Relaxed structures from a DFT study of the aqueous cleavage of the Si-N bond of Si(OH)3-NH2 (a cluster model of silicon nitride) by F⁻; 3 further explicit waters

They can include metastable forms and fragments. Learned potentials proposed many of the starting structures.

The reactants' complex (1 F, 11 H, 1 N, 6 O and 1 Si atoms, charge -1, singlet), relaxed in B3LYP-D4 in a continuum of water:
20
pbc="F F F"
O 1.671 0.876 0.157
Si 0.812 0.554 1.504
O 1.787 0.863 2.798
O 0.337 -1.008 1.635
N -0.584 1.558 1.541
F 0.559 0.635 -2.112
O 0.614 -1.939 -2.304
O -1.317 -1.867 -0.322
O -1.83 0.811 -0.98
H 1.236 0.782 -0.75
H 2.622 0.376 2.866
H -0.275 -1.368 0.935
H -0.441 2.563 1.442
H -1.261 1.391 2.286
H 0.311 -2.197 -3.187
H 0.616 -0.938 -2.304
H -0.667 -2.04 -1.045
H -1.675 -0.979 -0.558
H -0.986 0.792 -1.503
H -1.53 1.133 -0.096

The products' complex (1 F, 11 H, 1 N, 6 O and 1 Si atoms, charge -1, singlet), relaxed in B3LYP-D4 in a continuum of water:
20
pbc="F F F"
O -1.147 -1.56 -0.645
Si -0.432 -0.984 0.725
O -0.353 0.593 0.816
O 0.973 -1.796 0.924
N 3.042 -0.952 -0.595
F -1.345 -1.575 1.954
O 1.923 1.85 1.28
O -3.12 0.03 -1.688
O -2.099 2.138 -0.323
H -1.88 -1.019 -1.031
H 2.558 1.176 1.564
H 1.757 -1.489 0.355
H 3.42 -1.671 -1.216
H 3.824 -0.609 -0.031
H 1.072 1.342 1.112
H -1.419 1.555 0.158
H -2.861 0.86 -1.206
H -3.992 -0.205 -1.337
H 2.75 -0.173 -1.19
H -2.673 2.489 0.374

An intermediate (1 F, 11 H, 1 N, 6 O and 1 Si atoms, charge -1, singlet), relaxed in B3LYP-D4 in a continuum of water:
20
pbc="F F F"
O 0.517 2.45 -1.712
Si 0.474 0.929 -0.971
O -0.696 -0.15 -1.579
O -0.641 1.508 0.257
N 1.585 0.404 0.272
F 1.608 0.32 -2.182
O -1.514 0 2.294
O 1.012 -2.332 0.828
O -1.787 -1.918 0.255
H 1.073 2.459 -2.504
H -0.372 -0.654 -2.34
H -1.443 1.904 -0.111
H 2.564 0.315 0.012
H 1.505 0.844 1.187
H -0.744 -0.257 2.823
H -1.145 0.578 1.568
H 1.229 -1.38 0.641
H 0.048 -2.372 0.657
H -1.461 -1.306 -0.446
H -1.813 -1.342 1.052

An intermediate (1 F, 11 H, 1 N, 6 O and 1 Si atoms, charge -1, singlet), relaxed in B3LYP-D4 in a continuum of water:
20
pbc="F F F"
O -1.112 2.347 -0.714
Si 0.019 1.209 -1.22
O -0.447 -0.343 -1.51
O 1.648 1.623 -1.274
N 0.317 0.871 0.687
F -0.202 1.647 -2.871
O 1.972 -1.671 1.013
O -0.49 -2.141 0.355
O -2.074 -0.668 1.778
H -1.53 2.82 -1.448
H -1.971 -0.915 2.708
H 1.938 1.91 -2.152
H -0.535 0.54 1.164
H -0.465 -1.049 -0.775
H 1.035 -1.956 0.735
H 2.51 -1.753 0.211
H 1.038 0.152 0.848
H -0.773 -3.009 0.036
H 0.624 1.72 1.169
H -1.504 -1.333 1.259

An intermediate (1 F, 11 H, 1 N, 6 O and 1 Si atoms, charge -1, singlet), relaxed in B3LYP-D4 in a continuum of water:
20
pbc="F F F"
O -0.291 -0.176 0.553
Si 0.333 1.067 -0.261
O 2.005 1.216 -0.442
O -0.656 2.068 -1.193
N 0.449 -0.047 -1.937
F 0.329 2.211 1.045
O -0.868 -0.017 3.092
O -2.413 -1.367 -0.461
O 0.985 -2.478 0.479
H -0.476 -0.381 -2.218
H 2.402 1.782 0.236
H -0.941 2.858 -0.713
H 0.846 0.453 -2.737
H 1.026 -0.877 -1.783
H -0.655 0.882 3.377
H -0.63 -0.034 2.106
H -2.126 -2.273 -0.646
H -1.598 -0.915 -0.078
H 0.523 -1.584 0.521
H 1.754 -2.388 1.06
